Relaxed structures: Pmn21 Cu3AsS4(010) on P-3m1 Ge2Sb2Te5(0001)

2 cells of Cu3AsS4(010) on 6 of Ge2Sb2Te5(0001), with [100] along [1-100]; the film is strained by +4.2% and +0.2% in the plane and −1.4% along its normal. The learned potential PET-MAD placed the film on the substrate, for up to three pairs of terminations. DFT then relaxed up to 6 Å on each side of the interface, with the rest of the substrate held and the rest of the film rigid, and the same atoms of each slab alone.

The interface (16 As, 48 Cu, 24 Ge, 64 S, 24 Sb and 60 Te atoms), relaxed in r2SCAN+rVV10:
236
Lattice="0 7.3495 0 -12.7298 0 0 0 0 71.68" pbc="T T F"
Te -10.605 1.227 7.121
Te -6.362 1.227 7.121
Te -2.118 1.227 7.121
Te -12.727 4.902 7.121
Te -8.483 4.902 7.121
Te -4.24 4.902 7.121
Sb -12.724 0.004 8.827
Sb -8.481 0.004 8.827
Sb -4.238 0.004 8.827
Sb -10.603 3.679 8.827
Sb -6.359 3.679 8.827
Sb -2.116 3.679 8.827
Te -12.728 2.452 10.842
Te -8.484 2.452 10.842
Te -4.241 2.452 10.842
Te -10.606 6.127 10.842
Te -6.363 6.127 10.842
Te -2.12 6.127 10.842
Ge -10.608 1.225 12.502
Ge -6.365 1.225 12.502
Ge -2.122 1.225 12.502
Ge -8.486 4.9 12.502
Ge -4.243 4.9 12.502
Ge 0 4.9 12.502
Te -8.486 0 14.221
Te -4.243 0 14.221
Te 0 0 14.221
Te -10.608 3.675 14.221
Te -6.365 3.675 14.221
Te -2.122 3.675 14.221
Ge -8.486 2.45 15.94
Ge -4.243 2.45 15.94
Ge 0 2.45 15.94
Ge -10.608 6.125 15.94
Ge -6.365 6.125 15.94
Ge -2.122 6.125 15.94
Te -10.608 1.225 17.599
Te -6.365 1.225 17.599
Te -2.122 1.225 17.599
Te -8.486 4.9 17.599
Te -4.243 4.9 17.599
Te 0 4.9 17.599
Sb -8.486 0 19.628
Sb -4.243 0 19.628
Sb 0 0 19.628
Sb -10.608 3.675 19.628
Sb -6.365 3.675 19.628
Sb -2.122 3.675 19.628
Te -8.486 2.45 21.331
Te -4.243 2.45 21.331
Te 0 2.45 21.331
Te -10.608 6.125 21.331
Te -6.365 6.125 21.331
Te -2.122 6.125 21.331
Te -10.608 1.225 24.441
Te -6.365 1.225 24.441
Te -2.122 1.225 24.441
Te -8.486 4.9 24.441
Te -4.243 4.9 24.441
Te 0 4.9 24.441
Sb -8.486 0 26.144
Sb -4.243 0 26.144
Sb 0 0 26.144
Sb -10.608 3.675 26.144
Sb -6.365 3.675 26.144
Sb -2.122 3.675 26.144
Te -8.486 2.45 28.173
Te -4.243 2.45 28.173
Te 0 2.45 28.173
Te -10.608 6.125 28.173
Te -6.365 6.125 28.173
Te -2.122 6.125 28.173
Ge -10.608 1.225 29.833
Ge -6.365 1.225 29.833
Ge -2.122 1.225 29.833
Ge -8.486 4.9 29.833
Ge -4.243 4.9 29.833
Ge 0 4.9 29.833
Te -8.486 0 31.551
Te -4.243 0 31.551
Te 0 0 31.551
Te -10.608 3.675 31.551
Te -6.365 3.675 31.551
Te -2.122 3.675 31.551
Ge -8.486 2.45 33.27
Ge -4.243 2.45 33.27
Ge 0 2.45 33.27
Ge -10.608 6.125 33.27
Ge -6.365 6.125 33.27
Ge -2.122 6.125 33.27
Te -10.601 1.237 34.93
Te -6.375 1.235 34.938
Te -2.124 1.223 34.922
Te -8.482 4.892 34.942
Te -0.015 4.906 34.947
Te -4.24 4.903 34.963
Sb -12.721 0.019 36.929
Sb -4.252 0.022 36.929
Sb -10.63 3.685 36.948
Sb -8.494 7.348 36.945
Sb -6.36 3.701 36.953
Sb -2.117 3.682 36.973
Te -8.512 2.453 38.608
Te -2.117 6.137 38.566
Te -12.706 2.465 38.702
Te -4.256 2.472 38.717
Te -10.63 6.142 38.657
Te -6.357 6.152 38.651
S -8.564 0.593 41.478
S -2.225 0.63 41.526
S -8.562 4.313 41.465
S -2.223 4.273 41.531
Cu -10.706 0.599 41.99
Cu -4.363 0.614 42.008
Cu -10.701 4.298 41.988
Cu -4.361 4.288 42.007
S -11.896 6.123 42.367
S -5.514 6.125 42.395
S -11.836 2.45 42.549
As -7.829 6.127 42.535
As -1.473 6.127 42.528
Cu -7.803 2.456 42.599
S -5.5 2.452 42.573
Cu -1.405 2.449 42.65
Cu -10.948 6.125 44.486
Cu -4.578 6.125 44.509
S -8.631 6.123 44.636
S -2.262 6.127 44.633
As -10.967 2.45 44.661
As -4.608 2.45 44.672
S -8.678 2.45 44.727
S -2.317 2.451 44.763
S -11.785 0.596 45.681
Cu -7.716 0.609 45.651
S -5.427 0.598 45.69
Cu -1.344 0.604 45.653
S -11.786 4.304 45.681
Cu -7.716 4.29 45.653
S -5.426 4.303 45.69
Cu -1.345 4.3 45.653
Cu -10.929 0.616 47.819
S -8.617 0.602 47.769
Cu -4.564 0.616 47.819
S -2.252 0.602 47.769
Cu -10.937 4.281 47.819
S -8.616 4.296 47.771
Cu -4.572 4.281 47.819
S -2.251 4.296 47.771
S -11.837 6.126 48.782
As -7.781 6.124 48.814
S -5.472 6.126 48.782
As -1.417 6.124 48.814
S -11.813 2.448 48.882
Cu -7.776 2.448 48.881
S -5.448 2.448 48.882
Cu -1.411 2.448 48.881
Cu -10.958 6.124 50.891
S -8.632 6.126 50.886
Cu -4.593 6.124 50.891
S -2.267 6.126 50.886
As -10.964 2.453 50.954
S -8.653 2.451 50.986
As -4.599 2.453 50.954
S -2.288 2.451 50.986
Cu -7.752 0.607 51.95
Cu -1.387 0.607 51.95
S -11.799 0.624 52
S -5.434 0.624 52
S -11.803 4.279 51.999
Cu -7.754 4.295 51.95
S -5.438 4.279 51.999
Cu -1.389 4.295 51.95
Cu -10.929 0.616 54.114
S -8.617 0.602 54.064
Cu -4.564 0.616 54.114
S -2.252 0.602 54.064
Cu -10.937 4.281 54.114
S -8.616 4.296 54.066
Cu -4.572 4.281 54.114
S -2.251 4.296 54.066
S -11.837 6.126 55.077
As -7.781 6.124 55.109
S -5.472 6.126 55.077
As -1.417 6.124 55.109
S -11.813 2.448 55.176
Cu -7.776 2.448 55.176
S -5.448 2.448 55.176
Cu -1.411 2.448 55.176
As -10.964 2.453 57.249
As -4.599 2.453 57.249
Cu -10.958 6.124 57.186
S -8.632 6.126 57.181
Cu -4.593 6.124 57.186
S -2.267 6.126 57.181
S -8.653 2.451 57.28
S -2.288 2.451 57.28
Cu -7.752 0.607 58.245
Cu -1.387 0.607 58.245
Cu -7.754 4.295 58.245
Cu -1.389 4.295 58.245
S -11.799 0.624 58.294
S -5.434 0.624 58.294
S -11.803 4.279 58.294
S -5.438 4.279 58.294
Cu -10.906 0.634 60.401
S -8.608 0.636 60.362
Cu -4.542 0.634 60.401
S -2.243 0.636 60.362
Cu -10.909 4.275 60.396
S -8.608 4.27 60.364
Cu -4.545 4.275 60.396
S -2.243 4.27 60.364
S -11.851 6.129 61.305
As -7.776 6.128 61.344
S -5.487 6.129 61.305
As -1.411 6.128 61.344
S -11.785 2.455 61.459
S -5.42 2.455 61.459
Cu -7.75 2.452 61.573
Cu -1.385 2.452 61.573
Cu -10.994 6.13 63.434
S -8.648 6.13 63.422
Cu -4.629 6.13 63.434
S -2.283 6.13 63.422
As -10.978 2.459 63.568
As -4.613 2.459 63.568
S -8.672 2.454 63.724
S -2.308 2.454 63.724
Cu -7.475 0.608 63.936
Cu -1.11 0.608 63.936
Cu -7.48 4.302 63.939
Cu -1.116 4.302 63.939
S -11.744 0.642 64.586
S -5.379 0.642 64.586
S -11.75 4.275 64.588
S -5.385 4.275 64.588

The strained slab of Pmn21 Cu3AsS4(010) alone (16 As, 48 Cu and 64 S atoms), relaxed in r2SCAN+rVV10:
128
Lattice="0 7.3495 0 -12.7298 0 0 0 0 38.4" pbc="T T F"
S -8.595 0.602 7.648
S -2.23 0.602 7.647
S -8.594 4.294 7.647
S -2.229 4.295 7.647
Cu -10.698 0.604 8.278
Cu -4.333 0.604 8.278
Cu -10.696 4.291 8.277
Cu -4.331 4.291 8.278
S -11.901 6.122 8.515
S -5.536 6.122 8.515
As -7.844 6.123 8.669
As -1.479 6.123 8.668
S -11.864 2.448 8.773
Cu -7.811 2.448 8.784
S -5.498 2.448 8.774
Cu -1.446 2.448 8.783
Cu -10.955 6.123 10.644
Cu -4.59 6.123 10.644
S -8.635 6.122 10.781
S -2.27 6.122 10.78
As -10.981 2.447 10.863
S -8.691 2.447 10.917
As -4.616 2.447 10.863
S -2.326 2.448 10.917
Cu -7.729 0.598 11.822
Cu -1.364 0.598 11.822
Cu -7.729 4.297 11.823
Cu -1.364 4.297 11.823
S -11.803 0.583 11.859
S -5.438 0.583 11.859
S -11.803 4.312 11.859
S -5.438 4.312 11.859
S -8.637 0.598 13.938
S -2.272 0.598 13.938
S -8.635 4.292 13.94
S -2.271 4.292 13.94
Cu -10.949 0.612 13.989
Cu -4.584 0.612 13.989
Cu -10.957 4.277 13.988
Cu -4.592 4.277 13.988
S -11.856 6.122 14.952
As -7.801 6.12 14.983
S -5.491 6.122 14.952
As -1.436 6.12 14.983
S -11.832 2.444 15.051
Cu -7.795 2.443 15.05
S -5.467 2.444 15.051
Cu -1.43 2.443 15.05
As -10.983 2.448 17.123
As -4.618 2.448 17.123
Cu -10.978 6.12 17.06
S -8.652 6.122 17.055
Cu -4.613 6.12 17.06
S -2.287 6.122 17.055
S -8.672 2.447 17.155
S -2.308 2.447 17.155
Cu -7.772 0.603 18.119
Cu -1.407 0.603 18.119
Cu -7.773 4.291 18.119
Cu -1.409 4.291 18.119
S -11.819 0.62 18.169
S -5.454 0.62 18.169
S -11.822 4.274 18.168
S -5.458 4.274 18.168
S -8.637 0.598 20.233
S -2.272 0.598 20.233
S -8.635 4.292 20.235
S -2.271 4.292 20.235
Cu -10.949 0.612 20.284
Cu -4.584 0.612 20.284
Cu -10.957 4.277 20.283
Cu -4.592 4.277 20.283
S -11.856 6.122 21.247
S -5.491 6.122 21.247
S -11.832 2.444 21.346
Cu -7.795 2.443 21.345
S -5.467 2.444 21.346
Cu -1.43 2.443 21.345
As -7.801 6.12 21.278
As -1.436 6.12 21.278
As -10.983 2.448 23.418
S -8.672 2.447 23.45
As -4.618 2.448 23.418
S -2.308 2.447 23.45
Cu -10.978 6.12 23.355
S -8.652 6.122 23.35
Cu -4.613 6.12 23.355
S -2.287 6.122 23.35
Cu -7.772 0.603 24.414
Cu -1.407 0.603 24.414
Cu -7.773 4.291 24.414
Cu -1.409 4.291 24.414
S -11.819 0.62 24.464
S -5.454 0.62 24.464
S -11.822 4.274 24.463
S -5.458 4.274 24.463
S -8.628 0.631 26.531
S -2.263 0.631 26.531
S -8.627 4.266 26.533
S -2.263 4.266 26.533
Cu -10.926 0.63 26.57
Cu -4.561 0.63 26.57
Cu -10.929 4.27 26.566
Cu -4.564 4.27 26.566
S -11.871 6.125 27.474
As -7.795 6.123 27.513
S -5.506 6.125 27.474
As -1.43 6.123 27.513
S -11.805 2.451 27.629
S -5.44 2.451 27.629
Cu -7.77 2.448 27.742
Cu -1.405 2.448 27.742
Cu -11.013 6.125 29.603
S -8.667 6.126 29.592
Cu -4.648 6.125 29.603
S -2.303 6.126 29.592
As -10.997 2.455 29.737
As -4.632 2.455 29.737
S -8.692 2.45 29.893
S -2.327 2.45 29.893
Cu -7.495 0.603 30.105
Cu -1.13 0.603 30.105
Cu -7.5 4.298 30.108
Cu -1.135 4.298 30.108
S -11.764 0.638 30.755
S -5.399 0.638 30.755
S -11.769 4.271 30.757
S -5.404 4.271 30.757
